Relaxed point defects in Li2Cd2O3 (R-3m)

Each is one defect in a periodic cell, named by the atoms that it adds and removes. Nearby atoms may have rearranged, and its site needn't be the most stable one. Unless it was free, the lattice is the bulk crystal's, which may come from another functional.

One Cd vacancy (Cd31Li32O48, net moment 1.6 μB), relaxed in r2SCAN:
111
Lattice="6.5927 -3.8063 -8.1435 0 7.6125 -8.1435 0 0 24.4304" pbc="T T T"
O 4.937 4.724 -13.503
Li 4.943 4.727 -11.517
Cd 4.969 2.856 -9.459
O 1.651 4.744 -8.124
Cd 3.32 3.822 -6.808
Cd 5.008 0.993 -6.686
O 4.855 2.922 -5.464
O 3.308 0.004 -5.351
O 1.639 2.86 -5.361
O 0 5.704 -5.362
O 3.291 5.705 -5.367
Li 4.957 -1.001 -4.753
Li 3.283 1.941 -4.756
Li 1.651 4.756 -4.755
Li 0 7.599 -4.751
Li 5.111 2.767 -3.521
Li 3.318 0.014 -3.397
Li 1.641 2.864 -3.374
Li 0 5.706 -3.373
Li 3.302 5.695 -3.388
O 4.954 -0.949 -2.795
O 3.303 1.899 -2.791
O 4.959 4.745 -2.796
O 1.647 4.758 -2.772
O 0 7.598 -2.778
Cd 3.3 -1.893 -1.392
Cd 4.946 0.944 -1.353
Cd 1.663 0.963 -1.374
Cd 3.321 3.793 -1.393
Cd 0 3.83 -1.334
Cd 1.623 6.662 -1.315
O 4.902 -2.822 -0.066
O 3.295 0.005 0.009
O 1.66 2.857 -0.001
O 4.939 2.859 0.033
O 0 5.716 0.043
O 3.301 5.692 -0.005
Cd 0 1.865 1.342
Cd 1.662 -0.956 1.381
Cd 4.985 -1.015 1.374
Cd 3.296 1.907 1.379
Cd 4.929 4.757 1.378
Cd 1.584 4.8 1.457
Li 0 7.34 1.623
O 0 3.648 2.708
O 1.655 0.917 2.784
O 4.944 0.954 2.789
O 3.285 3.81 2.793
Li 4.986 -2.864 3.349
Li 3.317 -0.011 3.384
Li 1.635 2.806 3.39
Li 4.942 2.855 3.393
Li 0 3.977 4.634
Li 1.481 6.573 4.622
Li 3.274 3.82 4.746
Li 1.65 0.921 4.77
Li 4.944 0.945 4.757
O 1.639 2.857 5.348
O 3.306 -0.016 5.36
O 4.949 2.851 5.376
O 3.289 5.705 5.352
O 0 5.703 5.508
Cd 4.936 -0.972 6.765
Cd 0 1.902 6.769
Cd 3.293 1.913 6.751
Cd 1.647 4.75 6.791
Cd 0 7.61 6.786
O 1.69 0.984 8.078
O 4.941 0.937 8.163
O 0 3.797 8.166
O 3.298 3.811 8.153
Cd 3.273 0.016 9.479
Cd 1.608 2.792 9.517
Cd 4.931 2.85 9.524
Cd 0 5.698 9.527
O 1.737 -0.884 10.823
O 4.954 -0.946 10.925
O 0 1.922 10.947
O 3.302 1.899 10.92
O 1.649 4.76 10.933
Li 3.31 -1.866 11.531
Li 1.606 0.942 11.492
Li 4.941 0.95 11.532
Li 0 3.796 11.532
Li 3.276 3.795 11.527
Li 4.952 -0.942 12.913
Li 0 1.9 12.893
Li 3.29 1.889 12.899
Li 1.648 4.751 12.9
O 1.633 0.938 13.491
O 4.946 0.952 13.515
O 0 3.822 13.53
O 3.286 3.79 13.504
O 1.644 6.657 13.519
Cd 4.929 -2.843 14.913
Cd 3.272 -0.013 14.894
Cd 1.657 2.835 14.908
Cd 0 5.699 14.923
O 1.653 -0.947 16.32
O 4.933 -0.949 16.286
O 0 1.904 16.29
O 3.292 1.885 16.282
O 0 7.596 16.283
Cd 3.296 -1.9 17.666
Cd 1.664 0.95 17.665
Cd 0 3.794 17.671
O 0 0.004 19.083
Li 1.651 -0.951 19.679
Li 0 1.892 19.681
Li 0 0 21.054
O 0 1.901 21.661
